Relaxed structures from a DFT study of interstitial H in amorphous In-Ga oxide (In:Ga = 1:2)

They can include metastable forms and reference structures, such as a clean host or a free molecule. Learned potentials proposed many of the starting structures, and made any amorphous part.

A periodic cell (Ga48HIn24O108, charge +1), relaxed in HSE06:
181
Lattice="13.1035 0 0 0 13.1035 0 0 0 13.1035" pbc="T T T"
O 3.167 9.975 0.017
O 3.166 12.812 0.107
In 9.316 10.375 0.15
Ga 4.535 6.182 0.293
O 0.725 8.299 0.465
O 6.478 6.547 0.842
O 0.62 11.208 0.844
O 8.613 8.538 0.854
O 5.963 9.493 1.005
O 10.786 0.757 1.144
O 5.98 3.424 1.141
Ga 3.068 1.219 1.166
O 3.657 7.76 1.218
O 8.587 2.887 1.279
In 7.788 4.91 1.319
O 9.719 5.991 1.264
Ga 11.676 5.362 1.46
Ga 4.205 9.526 1.527
O 11.07 10.005 1.51
Ga 0.355 3.136 1.623
In 6.968 1.647 1.716
O 11.559 3.452 1.7
Ga 6.98 8.122 1.694
O 9.071 11.721 1.675
Ga 10.173 2.327 2.014
O 4.269 5.354 1.971
O 1.584 1.867 2.098
In 10.187 8.011 2.139
O 0.401 4.834 2.3
O 12.004 7.004 2.293
Ga 0.554 7.866 2.285
In 11.019 12.008 2.36
O 4.137 0.987 2.596
O 6.833 12.919 2.585
Ga 5.234 3.923 2.818
In 1.279 11.116 2.838
O 3.253 10.202 2.913
Ga 3.611 6.772 2.989
O 1.792 6.884 3.232
Ga 8.125 11.835 3.233
O 7.698 7.759 3.315
O 0.246 9.37 3.306
O 6.917 4.893 3.382
O 12.692 12.427 3.384
O 4.877 8.157 3.477
O 6.455 2.381 3.727
Ga 2.81 1.613 3.813
O 9.618 2.248 3.771
O 3.732 3.318 3.765
O 2.089 12.702 3.924
Ga 0.608 5.514 4.037
In 5.578 0.396 4.126
O 10.13 8.685 4.124
O 7.532 10.412 4.225
O 9.738 12.303 4.179
In 6.273 6.682 4.46
Ga 4.279 9.614 4.499
O 4.347 5.949 4.612
In 8.034 3.473 4.762
Ga 8.398 8.826 4.812
O 4.92 11.436 4.751
Ga 0.376 0.133 4.867
O 1.306 1.823 4.883
O 12.449 4.112 4.918
In 12.052 8.935 4.879
O 12.812 6.863 5.003
Ga 3.622 4.407 5.247
O 9.724 5.118 5.211
In 10.156 1.029 5.343
O 1.805 4.721 5.32
O 3.966 0.947 5.364
O 7.115 12.844 5.453
O 2.824 9.842 5.675
O 11.625 10.862 5.696
In 3.036 12.013 5.664
Ga 0.722 3.269 5.79
Ga 6.487 11.03 5.768
Ga 9.895 11.308 5.825
O 7.681 7.414 5.881
O 5.676 9.242 5.89
O 12.123 0.959 5.958
Ga 11.319 4.849 6.145
O 0.998 12.23 6.326
O 8.687 2.15 6.398
O 7.287 4.757 6.418
O 8.839 9.947 6.423
Ga 8.697 5.974 6.455
O 4.566 3.656 6.588
Ga 0.338 7.13 6.738
O 12.8 8.824 6.834
Ga 4.537 1.845 6.862
O 9.496 12.736 6.899
Ga 7.701 0.458 7.097
O 2.115 7.441 7.204
O 5.114 6.511 7.327
O 12.539 5.704 7.436
Ga 5.797 8.291 7.447
Ga 2.646 9.242 7.374
In 12.89 10.883 7.374
O 0.478 2.863 7.562
O 10.697 3.86 7.583
O 6.745 11.315 7.643
O 3.657 11.995 7.607
O 6.03 1.178 7.667
Ga 12.695 1.269 7.74
Ga 6.202 5.031 7.881
O 9.677 6.281 7.944
Ga 3.366 6.34 7.969
O 2.508 4.746 8.15
O 3.229 1.644 8.186
Ga 9.56 2.494 8.162
Ga 8.308 10.191 8.24
O 4.206 8.94 8.356
O 7.188 8.721 8.542
O 1.484 10.147 8.498
O 11.075 1.393 8.555
Ga 2.602 13.083 8.687
O 0.709 0.151 8.83
O 8.371 1.156 8.815
In 0.513 4.567 8.859
O 5.637 3.767 9.042
O 11.698 11.33 9.046
In 5.13 11.391 9.019
O 9.787 9.157 9.133
Ga 10.444 4.954 9.157
O 7.111 5.997 9.242
In 3.631 3.355 9.274
In 8.694 7.428 9.4
O 8.731 11.504 9.508
In 10.276 12.904 9.524
In 6.532 1.9 9.63
O 9.14 3.681 9.643
O 3.679 6.606 9.766
O 11.999 4.139 10.095
Ga 11.032 9.986 10.143
O 3.467 12.247 10.101
O 0.71 6.301 10.184
Ga 1.156 9.79 10.242
Ga 4.157 8.418 10.277
O 6.182 12.881 10.403
O 10.291 6.311 10.539
O 5.231 9.945 10.526
Ga 0.425 0.001 10.707
O 2.172 4.007 10.677
O 12.619 9.03 10.726
O 4.635 2.174 10.816
Ga 2.365 5.899 10.875
Ga 7.803 12.192 10.948
O 2.41 8.681 10.977
O 11.824 0.359 11.165
O 1.806 1.095 11.158
In 6.547 5.983 11.2
In 12.191 6.917 11.296
O 1.025 11.37 11.261
O 7.984 7.667 11.45
O 9.159 0.239 11.45
O 7.136 2.687 11.519
Ga 8.783 3.464 11.456
In 4.322 0.262 11.553
O 5.151 7.582 11.739
O 10.821 10.697 11.848
Ga 11.975 3.733 11.896
Ga 1.952 2.7 11.96
In 6.468 9.195 12.01
O 10.4 2.761 12.122
O 5.071 4.873 12.095
O 7.657 10.843 12.143
O 8.327 5.115 12.252
Ga 10.584 0.89 12.411
H 6.617 1.197 12.367
Ga 9.41 6.803 12.447
Ga 5.278 3.062 12.455
O 2.722 6.344 12.566
O 10.912 7.921 12.645
O 12.027 5.354 12.738
O 0.339 2.986 12.82
Ga 2.061 11.406 12.835
Ga 2.448 8.189 12.863
O 5.893 1.016 12.999
In 12.361 9.749 12.992
O 3.419 2.597 13.094

A periodic cell (Ga48HIn24O108, charge +1), relaxed in r2SCAN:
181
Lattice="13.1035 0 0 0 13.1035 0 0 0 13.1035" pbc="T T T"
O 3.071 10.021 0.027
In 9.402 10.093 0.038
O 3.069 12.881 0.047
O 5.399 1.198 0.096
Ga 4.526 6.151 0.293
O 0.682 8.261 0.429
O 6.425 6.578 0.888
O 0.569 11.255 0.855
O 8.532 8.48 0.964
O 5.934 9.531 1.038
H 8.642 12.361 0.988
Ga 3.323 1.315 1.055
O 6.003 3.534 1.128
O 10.793 0.719 1.17
O 3.637 7.795 1.225
O 8.602 2.887 1.258
In 7.749 4.915 1.32
O 9.708 5.942 1.294
In 6.921 1.646 1.489
Ga 11.676 5.333 1.487
Ga 4.163 9.578 1.491
O 11.029 10.017 1.522
Ga 0.41 3.123 1.617
O 8.987 11.661 1.576
O 11.581 3.425 1.716
Ga 6.871 8.134 1.816
Ga 10.173 2.318 2.011
O 4.241 5.361 1.99
O 1.695 1.896 2.054
O 0.411 4.848 2.276
O 11.97 7.006 2.305
Ga 0.53 7.86 2.267
In 10.062 7.892 2.267
In 11.098 11.996 2.302
O 6.911 12.951 2.512
O 4.162 0.979 2.614
Ga 5.249 3.918 2.819
In 1.323 11.141 2.834
O 3.278 10.215 2.934
Ga 3.62 6.801 2.99
O 1.787 6.913 3.231
O 0.245 9.389 3.261
Ga 8.117 11.895 3.324
O 6.907 4.91 3.42
O 7.735 7.717 3.386
O 12.732 12.439 3.383
O 4.957 8.161 3.476
Ga 2.787 1.623 3.73
O 6.484 2.388 3.652
O 9.635 2.251 3.781
O 3.751 3.323 3.777
O 2.135 12.729 3.916
Ga 0.624 5.522 4.019
In 5.623 0.453 4.077
O 9.792 12.269 4.126
O 10.127 8.694 4.201
O 7.546 10.396 4.192
In 6.272 6.64 4.547
Ga 4.341 9.638 4.49
O 4.304 5.997 4.646
In 8.031 3.459 4.732
O 4.989 11.468 4.735
Ga 0.425 0.149 4.85
O 1.327 1.847 4.871
O 12.453 4.117 4.9
Ga 8.382 8.822 4.871
In 12.093 8.926 4.869
O 12.813 6.853 5.013
O 9.75 5.197 5.192
In 10.183 1.039 5.348
Ga 3.632 4.415 5.252
O 1.815 4.749 5.316
O 4.018 0.962 5.363
O 7.226 12.846 5.383
O 2.884 9.867 5.671
O 11.681 10.871 5.668
In 3.109 12.059 5.672
Ga 0.74 3.295 5.779
Ga 6.54 11.051 5.773
Ga 9.951 11.274 5.801
O 12.151 0.933 5.94
O 5.723 9.295 5.925
O 7.654 7.441 5.992
Ga 11.346 4.901 6.128
O 1.063 12.24 6.294
O 8.686 2.119 6.411
O 7.305 4.759 6.391
O 8.811 9.995 6.44
Ga 8.718 5.979 6.484
O 4.634 3.685 6.586
Ga 0.379 7.13 6.746
O 12.84 8.827 6.835
Ga 4.552 1.859 6.863
O 9.56 12.69 6.934
Ga 7.687 0.406 7.125
O 2.158 7.462 7.19
O 5.13 6.523 7.286
In 12.982 10.891 7.342
O 12.568 5.709 7.444
Ga 2.713 9.259 7.37
Ga 5.863 8.277 7.452
O 0.501 2.884 7.551
O 10.658 3.92 7.557
O 3.689 12.007 7.644
O 6.06 1.204 7.676
Ga 12.748 1.283 7.701
O 6.835 11.465 7.657
Ga 6.178 4.999 7.836
Ga 3.385 6.33 7.948
O 9.696 6.335 7.966
O 3.205 1.65 8.149
O 2.527 4.736 8.099
Ga 9.547 2.54 8.153
Ga 8.328 10.263 8.297
O 4.268 8.968 8.367
O 11.113 1.475 8.487
O 1.546 10.156 8.502
O 7.176 8.824 8.604
Ga 2.612 13.1 8.747
O 0.676 0.086 8.77
O 8.424 1.129 8.854
In 0.531 4.564 8.89
O 11.741 11.303 8.985
O 5.65 3.794 9.077
O 9.788 9.208 9.131
In 5.143 11.364 9.052
Ga 10.436 4.979 9.165
O 7.089 6.049 9.169
In 10.292 12.865 9.172
In 3.624 3.349 9.282
In 8.68 7.469 9.413
O 9.113 3.702 9.643
O 8.794 11.549 9.643
In 6.525 1.881 9.674
O 3.679 6.602 9.751
O 11.971 4.155 10.096
Ga 11.062 10.012 10.137
O 0.707 6.331 10.189
Ga 1.161 9.789 10.234
O 3.464 12.248 10.155
Ga 4.161 8.414 10.28
O 6.241 12.826 10.429
O 2.098 4.015 10.625
O 10.274 6.329 10.558
O 5.2 9.957 10.601
Ga 0.25 13.088 10.639
O 12.62 9.018 10.703
O 4.583 2.114 10.756
Ga 2.362 5.899 10.879
O 11.585 0.283 11.037
O 1.589 1.137 11.032
O 2.409 8.678 10.977
In 6.509 5.922 11.129
Ga 7.852 12.215 11.111
O 0.924 11.375 11.243
In 12.183 6.949 11.318
O 7.084 2.722 11.525
Ga 8.746 3.444 11.471
O 7.967 7.637 11.458
In 4.471 0.178 11.605
O 5.127 7.546 11.737
O 10.883 10.74 11.838
Ga 1.865 2.678 11.914
Ga 11.927 3.738 11.9
O 10.369 2.724 12.099
O 5.034 4.85 12.066
In 6.453 9.131 12.059
O 7.719 10.716 12.142
O 8.797 0.21 12.209
O 8.307 5.109 12.25
Ga 10.481 0.845 12.409
Ga 5.235 3.01 12.426
Ga 9.4 6.738 12.426
O 2.708 6.341 12.578
O 10.797 8.002 12.625
O 11.941 5.377 12.742
O 0.277 2.991 12.816
Ga 1.99 11.486 12.799
Ga 2.433 8.191 12.861
O 3.298 2.791 13.046
In 12.395 9.787 13.008

A periodic cell (Ga48HIn24O108, charge +1), relaxed in HSE06:
181
Lattice="13.1035 0 0 0 13.1035 0 0 0 13.1035" pbc="T T T"
O 3.1 10.021 0.024
O 3.077 12.887 0.037
O 5.427 1.214 0.098
In 9.385 10.161 0.058
Ga 4.521 6.151 0.299
O 0.699 8.282 0.441
O 0.594 11.232 0.846
O 6.447 6.567 0.864
O 8.583 8.492 0.933
O 5.943 9.513 1.009
Ga 3.301 1.311 1.063
O 6.013 3.545 1.141
H 8.612 12.38 1.052
O 10.778 0.72 1.172
O 3.645 7.792 1.218
O 8.594 2.883 1.279
In 7.764 4.911 1.323
O 9.71 5.95 1.305
In 6.907 1.664 1.52
Ga 11.674 5.333 1.479
Ga 4.178 9.566 1.496
O 11.021 10.061 1.515
Ga 0.402 3.126 1.61
O 8.964 11.676 1.62
O 11.576 3.423 1.716
Ga 6.918 8.132 1.747
Ga 10.17 2.322 2.02
O 4.257 5.376 1.995
O 1.686 1.901 2.055
In 10.089 7.9 2.244
O 0.395 4.842 2.28
O 11.977 7.009 2.287
Ga 0.537 7.858 2.267
In 11.081 12.019 2.319
O 6.911 12.976 2.54
O 4.141 0.958 2.618
Ga 5.26 3.938 2.825
In 1.319 11.134 2.828
O 3.28 10.225 2.921
Ga 3.617 6.803 2.995
O 1.788 6.898 3.218
O 7.712 7.76 3.35
O 0.248 9.384 3.263
O 6.923 4.918 3.424
Ga 8.1 11.932 3.39
O 12.726 12.43 3.379
O 4.912 8.17 3.49
Ga 2.781 1.62 3.732
O 6.48 2.396 3.671
O 9.635 2.253 3.791
O 3.759 3.314 3.758
O 2.118 12.706 3.931
Ga 0.624 5.514 4.017
In 5.603 0.46 4.083
O 9.793 12.287 4.145
O 10.132 8.678 4.177
O 7.556 10.412 4.233
In 6.272 6.676 4.496
Ga 4.315 9.647 4.494
O 4.332 5.978 4.631
In 8.027 3.462 4.745
O 4.971 11.468 4.755
Ga 0.418 0.134 4.851
O 1.323 1.833 4.871
O 12.462 4.114 4.91
Ga 8.393 8.824 4.858
In 12.088 8.923 4.855
O 12.823 6.855 4.993
Ga 3.64 4.405 5.233
O 9.753 5.17 5.205
O 1.823 4.73 5.295
O 4.01 0.952 5.368
In 10.191 1.049 5.351
O 7.211 12.842 5.379
O 2.872 9.875 5.681
O 11.668 10.853 5.669
In 3.09 12.059 5.689
Ga 0.748 3.286 5.776
Ga 6.514 11.042 5.785
Ga 9.947 11.276 5.814
O 12.148 0.934 5.939
O 7.671 7.417 5.931
O 5.709 9.278 5.918
Ga 11.344 4.875 6.135
O 1.039 12.23 6.303
O 8.695 2.116 6.408
O 7.328 4.736 6.433
Ga 8.718 5.973 6.474
O 8.84 9.975 6.45
O 4.604 3.665 6.57
Ga 0.374 7.122 6.724
O 12.841 8.819 6.806
Ga 4.548 1.856 6.867
O 9.548 12.7 6.925
Ga 7.694 0.435 7.107
O 2.151 7.443 7.175
O 5.136 6.512 7.317
In 12.97 10.869 7.333
O 12.568 5.707 7.431
Ga 2.686 9.24 7.366
O 0.493 2.886 7.545
Ga 5.825 8.284 7.455
O 10.664 3.91 7.569
O 6.055 1.184 7.673
Ga 12.748 1.283 7.701
O 6.812 11.426 7.653
O 3.666 12.013 7.658
Ga 6.208 5.016 7.872
Ga 3.383 6.329 7.956
O 9.678 6.322 7.969
O 2.52 4.74 8.121
O 3.212 1.654 8.163
Ga 9.554 2.534 8.163
Ga 8.317 10.238 8.29
O 4.235 8.934 8.356
O 11.108 1.451 8.482
O 1.518 10.129 8.497
O 7.182 8.782 8.571
Ga 2.607 0.012 8.764
O 0.678 0.102 8.781
O 8.416 1.139 8.844
In 0.526 4.57 8.88
O 5.637 3.763 9.035
O 11.721 11.283 8.964
In 5.142 11.413 9.052
Ga 10.435 4.978 9.165
O 7.097 6.022 9.23
O 9.763 9.199 9.162
In 10.289 12.848 9.16
In 3.624 3.351 9.282
In 8.675 7.454 9.417
O 9.132 3.697 9.647
O 8.778 11.555 9.615
In 6.524 1.888 9.667
O 3.658 6.609 9.756
O 11.979 4.159 10.092
Ga 11.062 9.996 10.137
O 0.699 6.314 10.204
Ga 1.154 9.79 10.236
O 3.488 12.29 10.163
Ga 4.152 8.417 10.268
O 6.241 12.843 10.432
O 5.211 9.957 10.543
O 2.114 4.014 10.631
O 10.282 6.333 10.554
Ga 0.253 13.091 10.647
O 12.62 9.014 10.698
O 4.594 2.131 10.763
Ga 2.358 5.895 10.881
O 11.588 0.265 11.039
O 1.577 1.146 11.043
O 2.413 8.696 10.981
Ga 7.855 12.223 11.091
In 6.533 5.952 11.19
O 0.946 11.382 11.237
In 12.183 6.94 11.315
O 7.09 2.741 11.505
Ga 8.751 3.454 11.466
O 7.977 7.649 11.466
In 4.482 0.211 11.617
O 5.139 7.569 11.717
O 10.879 10.703 11.843
Ga 1.87 2.684 11.917
Ga 11.928 3.737 11.893
In 6.445 9.16 12.018
O 10.373 2.723 12.094
O 5.053 4.86 12.083
O 7.714 10.729 12.132
O 8.818 0.198 12.178
O 8.332 5.116 12.261
Ga 10.484 0.848 12.403
Ga 5.251 3.018 12.429
Ga 9.416 6.756 12.43
O 2.718 6.355 12.57
O 10.845 7.974 12.639
O 11.939 5.368 12.737
O 0.282 3.003 12.813
Ga 2.012 11.477 12.795
Ga 2.443 8.203 12.859
O 3.304 2.773 13.047
In 12.386 9.775 13.023

A periodic cell (Ga48HIn24O108, charge +1), relaxed in r2SCAN:
181
Lattice="13.1035 0 0 0 13.1035 0 0 0 13.1035" pbc="T T T"
O 3.156 9.985 0.03
O 3.053 12.863 0.06
In 9.334 10.301 0.18
Ga 4.477 6.098 0.306
O 0.73 8.268 0.477
O 6.476 6.513 0.795
O 8.627 8.415 0.836
O 0.572 11.181 0.847
O 5.979 9.483 1.038
O 10.813 0.741 1.13
Ga 3.163 1.287 1.095
O 6.016 3.495 1.129
O 8.586 2.822 1.232
O 3.653 7.737 1.228
In 7.803 4.848 1.335
O 9.733 5.966 1.359
In 6.9 1.574 1.514
Ga 11.691 5.349 1.477
Ga 4.205 9.509 1.527
Ga 0.364 3.119 1.629
O 11.05 9.926 1.555
O 11.562 3.438 1.715
Ga 6.954 8.072 1.705
O 9.089 11.701 1.664
Ga 10.17 2.299 1.997
O 4.274 5.33 2.009
O 1.639 1.885 2.082
O 0.425 4.833 2.292
O 12.009 6.993 2.329
Ga 0.556 7.861 2.3
In 10.142 7.947 2.285
In 11.043 11.98 2.344
O 6.841 12.892 2.529
O 4.161 1.022 2.569
Ga 5.269 3.865 2.832
In 1.293 11.117 2.83
O 3.259 10.176 2.921
Ga 3.615 6.759 3.014
Ga 8.14 11.841 3.219
O 1.795 6.891 3.268
O 7.757 7.75 3.306
O 0.255 9.371 3.317
O 6.933 4.901 3.406
O 12.706 12.428 3.38
O 4.923 8.142 3.464
O 6.471 2.377 3.658
Ga 2.801 1.618 3.762
O 9.641 2.244 3.765
O 3.752 3.316 3.801
O 2.116 12.721 3.886
Ga 0.62 5.507 4.043
In 5.603 0.414 4.07
O 10.137 8.685 4.226
O 7.535 10.415 4.212
O 9.752 12.288 4.18
In 6.279 6.671 4.47
Ga 4.306 9.606 4.491
In 8.049 3.447 4.721
O 4.331 5.973 4.665
O 4.946 11.436 4.715
Ga 8.383 8.848 4.849
Ga 0.398 0.137 4.856
O 1.324 1.825 4.878
O 12.472 4.103 4.897
In 12.09 8.948 4.917
O 12.795 6.841 5.039
O 9.743 5.136 5.14
O 3.995 0.935 5.332
In 10.174 1.02 5.339
Ga 3.64 4.402 5.283
O 1.82 4.727 5.344
O 7.13 12.866 5.433
In 3.067 12.015 5.63
O 2.841 9.827 5.658
O 11.651 10.882 5.716
Ga 0.74 3.266 5.797
Ga 6.503 11.055 5.757
Ga 9.913 11.299 5.832
O 7.661 7.429 5.897
O 5.698 9.264 5.888
O 12.145 0.951 5.955
Ga 11.341 4.885 6.097
O 1.036 12.212 6.288
O 8.683 2.144 6.389
O 7.301 4.765 6.41
Ga 8.721 5.987 6.389
O 8.828 9.958 6.439
O 4.607 3.649 6.633
Ga 4.556 1.818 6.828
Ga 0.351 7.131 6.771
O 12.85 8.843 6.87
O 9.513 12.725 6.917
Ga 7.709 0.436 7.096
O 2.137 7.447 7.214
O 5.127 6.546 7.322
Ga 2.653 9.262 7.37
In 12.915 10.928 7.407
O 10.716 3.866 7.52
O 12.528 5.709 7.457
Ga 5.805 8.326 7.451
O 0.509 2.854 7.574
O 6.779 11.355 7.638
O 3.663 11.948 7.59
O 6.044 1.199 7.692
Ga 12.702 1.269 7.736
Ga 6.254 5.133 7.857
O 9.66 6.299 7.888
Ga 3.375 6.329 7.969
O 3.175 1.58 8.072
Ga 9.568 2.513 8.132
O 2.524 4.727 8.115
Ga 8.323 10.191 8.267
O 4.222 8.978 8.362
O 11.082 1.419 8.543
O 1.516 10.177 8.518
O 7.186 8.724 8.57
Ga 2.587 13.028 8.672
O 0.677 0.066 8.776
O 8.405 1.132 8.807
In 0.517 4.564 8.873
O 5.58 3.836 9.025
In 5.131 11.364 9.005
Ga 10.486 4.972 9.086
O 9.799 9.148 9.119
O 11.684 11.339 9.063
In 3.483 3.229 9.241
O 7.085 5.959 9.336
In 8.71 7.402 9.41
In 10.256 12.923 9.504
O 9.158 3.711 9.582
O 8.739 11.475 9.567
In 6.567 1.734 9.696
O 3.693 6.608 9.762
H 5.858 4.123 9.911
O 12.001 4.119 10.089
O 0.723 6.337 10.146
O 3.482 12.258 10.1
Ga 11.017 9.993 10.157
Ga 4.154 8.423 10.281
Ga 1.149 9.787 10.251
O 10.325 6.307 10.431
O 6.21 12.808 10.413
O 2.101 4.024 10.644
O 5.207 9.966 10.551
Ga 0.4 0.002 10.672
O 4.617 2.149 10.686
O 12.612 9.032 10.733
Ga 2.363 5.908 10.863
O 1.756 1.178 10.978
O 2.405 8.671 10.986
Ga 7.831 12.175 11.022
O 11.8 0.366 11.143
O 1.014 11.383 11.249
In 12.167 6.895 11.258
O 9.127 0.299 11.448
O 7.074 2.926 11.359
Ga 8.795 3.538 11.4
In 6.59 6.071 11.369
O 7.998 7.736 11.458
In 4.388 0.229 11.582
O 5.117 7.614 11.769
Ga 1.885 2.701 11.934
Ga 11.955 3.736 11.895
O 10.811 10.706 11.868
O 5.047 4.846 12.046
In 6.442 9.232 12.03
O 10.371 2.78 12.105
O 7.651 10.859 12.238
O 8.402 5.181 12.287
Ga 10.572 0.905 12.404
Ga 5.287 3 12.432
O 2.7 6.316 12.573
Ga 9.352 6.915 12.613
O 10.912 7.925 12.614
O 12.028 5.357 12.745
O 0.287 2.94 12.824
Ga 2.02 11.409 12.84
Ga 2.451 8.178 12.87
O 5.596 1.177 13.023
O 3.347 2.714 13.043
In 12.344 9.698 13.005

A periodic cell (Ga48HIn24O108, charge +1), relaxed in HSE06:
181
Lattice="13.1035 0 0 0 13.1035 0 0 0 13.1035" pbc="T T T"
O 3.166 9.982 0.033
O 3.068 12.867 0.053
In 9.337 10.309 0.173
Ga 4.478 6.098 0.304
O 0.738 8.279 0.487
O 6.494 6.511 0.792
O 8.651 8.429 0.838
O 0.597 11.169 0.842
O 5.978 9.473 1.018
O 10.784 0.735 1.125
Ga 3.157 1.279 1.103
O 6.025 3.5 1.138
O 8.582 2.83 1.249
O 3.66 7.734 1.219
In 7.808 4.851 1.338
O 9.729 5.975 1.363
In 6.9 1.591 1.531
Ga 11.687 5.348 1.471
Ga 4.209 9.5 1.531
O 11.058 9.942 1.546
Ga 0.364 3.123 1.622
O 11.562 3.433 1.707
Ga 6.973 8.077 1.677
O 9.083 11.673 1.675
Ga 10.169 2.302 1.996
O 4.286 5.339 2.007
O 1.637 1.891 2.08
O 0.406 4.828 2.297
O 12.01 6.996 2.31
Ga 0.557 7.858 2.304
In 10.164 7.961 2.267
In 11.029 11.985 2.346
O 4.143 0.994 2.582
O 6.854 12.921 2.553
Ga 5.28 3.881 2.836
In 1.289 11.109 2.827
O 3.259 10.182 2.914
Ga 3.616 6.757 3.01
Ga 8.134 11.841 3.222
O 1.798 6.876 3.25
O 7.726 7.785 3.297
O 0.258 9.366 3.322
O 6.946 4.91 3.408
O 12.694 12.415 3.373
O 4.891 8.148 3.465
O 6.475 2.385 3.668
Ga 2.8 1.614 3.768
O 9.646 2.255 3.767
O 3.766 3.307 3.79
O 2.097 12.697 3.904
Ga 0.622 5.503 4.04
In 5.595 0.419 4.079
O 10.135 8.68 4.206
O 7.543 10.437 4.243
O 9.745 12.301 4.174
In 6.277 6.697 4.446
Ga 4.289 9.612 4.494
O 4.354 5.958 4.648
In 8.053 3.46 4.72
O 4.929 11.436 4.733
Ga 8.385 8.853 4.846
Ga 0.39 0.121 4.852
O 1.32 1.812 4.874
O 12.479 4.106 4.905
In 12.078 8.953 4.906
O 12.81 6.85 5.018
O 9.742 5.117 5.161
O 3.99 0.929 5.34
In 10.183 1.03 5.325
Ga 3.648 4.396 5.267
O 1.828 4.709 5.322
O 7.09 12.873 5.467
In 3.05 12.015 5.65
O 2.838 9.836 5.673
O 11.624 10.868 5.721
Ga 0.745 3.257 5.788
Ga 6.479 11.053 5.773
Ga 9.893 11.312 5.83
O 12.143 0.955 5.947
O 7.676 7.413 5.861
O 5.689 9.239 5.872
Ga 11.341 4.866 6.104
O 1.01 12.2 6.291
O 8.699 2.164 6.379
O 7.307 4.759 6.439
Ga 8.718 5.982 6.394
O 8.838 9.955 6.445
O 4.576 3.639 6.629
Ga 0.348 7.131 6.748
Ga 4.548 1.819 6.833
O 12.842 8.837 6.843
O 9.497 12.755 6.883
Ga 7.724 0.519 7.064
O 2.129 7.437 7.207
O 5.125 6.547 7.347
O 12.533 5.711 7.441
Ga 2.636 9.249 7.372
In 12.9 10.906 7.396
O 10.728 3.863 7.534
Ga 5.784 8.34 7.454
O 0.5 2.857 7.563
O 6.72 11.264 7.65
O 3.638 11.964 7.608
O 6.048 1.221 7.694
Ga 12.706 1.267 7.729
Ga 6.269 5.156 7.881
O 9.649 6.291 7.895
Ga 3.37 6.332 7.976
O 3.185 1.594 8.095
Ga 9.586 2.514 8.145
O 2.514 4.736 8.138
Ga 8.302 10.17 8.264
O 4.201 8.965 8.361
O 11.083 1.396 8.536
O 1.489 10.149 8.515
O 7.194 8.681 8.551
Ga 2.588 13.053 8.699
O 0.683 0.085 8.785
O 8.402 1.156 8.796
In 0.51 4.57 8.861
O 5.569 3.855 9.026
In 5.112 11.376 9.014
Ga 10.489 4.976 9.089
O 11.677 11.323 9.052
In 3.492 3.244 9.245
O 9.775 9.148 9.155
O 7.099 5.945 9.37
In 8.713 7.393 9.421
O 8.727 11.494 9.523
In 10.264 12.911 9.502
O 9.178 3.712 9.589
In 6.569 1.734 9.696
O 3.672 6.615 9.766
H 5.853 4.125 9.91
O 12.012 4.119 10.086
O 3.503 12.291 10.115
O 0.71 6.319 10.164
Ga 11.023 9.982 10.16
Ga 4.147 8.418 10.283
Ga 1.146 9.787 10.256
O 10.338 6.311 10.423
O 6.215 12.816 10.417
O 5.21 9.956 10.531
Ga 0.402 0.003 10.678
O 4.631 2.159 10.689
O 2.121 4.021 10.652
O 12.616 9.03 10.74
Ga 2.355 5.902 10.866
O 1.746 1.181 10.99
O 2.406 8.681 10.993
Ga 7.837 12.166 10.997
O 11.802 0.35 11.147
O 1.033 11.388 11.245
O 7.085 2.925 11.346
In 12.163 6.891 11.262
O 9.145 0.272 11.429
Ga 8.8 3.546 11.397
In 6.602 6.074 11.389
O 8.002 7.731 11.472
In 4.409 0.252 11.595
O 5.132 7.614 11.755
Ga 1.894 2.701 11.936
Ga 11.958 3.735 11.89
O 10.818 10.683 11.873
In 6.437 9.236 12.013
O 10.374 2.775 12.097
O 5.068 4.849 12.06
O 7.67 10.838 12.202
O 8.413 5.18 12.293
Ga 10.571 0.903 12.395
Ga 5.301 3.003 12.436
O 2.71 6.325 12.566
Ga 9.357 6.916 12.622
O 10.923 7.913 12.618
O 12.016 5.352 12.741
O 0.297 2.956 12.819
Ga 2.04 11.407 12.836
Ga 2.454 8.181 12.873
O 5.623 1.189 13.028
O 3.357 2.692 13.042
In 12.35 9.695 13.013
